Relaxed structures from a DFT study of a free-standing (001) film of 4 cation layers cut from tetragonal (P42/nmc) HfO2; indexed on a 3.6 × 3.6 × 5.2 Å cell, bare

They can include metastable forms, forms that only their symmetry keeps from distorting, and reference structures, such as a clean host or a free molecule. Many lattices were held, and may come from another functional. Learned potentials proposed many of the starting structures, and made any amorphous part.

A film (8 Hf and 16 O atoms), relaxed in r2SCAN+rVV10 with its symmetry held:
24
Lattice="5.0421 0 0 0 5.0421 0 0 0 23.7" pbc="T T F"
O 1.261 1.261 6.977
O 3.782 3.782 6.977
Hf 2.521 0 7.915
Hf 0 2.521 7.915
O 3.782 1.261 8.842
O 1.261 3.782 8.842
O 1.261 1.261 9.581
O 3.782 3.782 9.581
Hf 0 0 10.542
Hf 2.521 2.521 10.542
O 3.782 1.261 11.518
O 1.261 3.782 11.518
O 1.261 1.261 12.182
O 3.782 3.782 12.182
Hf 2.521 0 13.158
Hf 0 2.521 13.158
O 3.782 1.261 14.119
O 1.261 3.782 14.119
O 1.261 1.261 14.858
O 3.782 3.782 14.858
Hf 0 0 15.785
Hf 2.521 2.521 15.785
O 3.782 1.261 16.723
O 1.261 3.782 16.723

A film (8 Hf and 16 O atoms), relaxed in r2SCAN+rVV10:
24
Lattice="5.0421 0 0 0 5.0421 0 0 0 23.7" pbc="T T F"
O 1.251 1.26 6.975
O 3.776 3.781 6.975
Hf 2.512 0.001 7.91
Hf 5.033 2.522 7.917
O 3.771 1.259 8.841
O 1.26 3.779 8.841
O 1.254 1.257 9.581
O 3.789 3.771 9.58
Hf 2.533 2.501 10.538
Hf 0.012 5.022 10.545
O 3.794 1.246 11.517
O 1.285 3.774 11.517
O 1.275 1.251 12.183
O 3.803 3.77 12.182
Hf 0.012 2.501 13.164
Hf 2.533 5.022 13.154
O 3.781 1.25 14.12
O 1.253 3.786 14.119
O 1.246 1.272 14.86
O 3.769 3.781 14.859
Hf 5.023 0.011 15.782
Hf 2.502 2.532 15.791
O 3.764 1.267 16.725
O 1.243 3.793 16.724
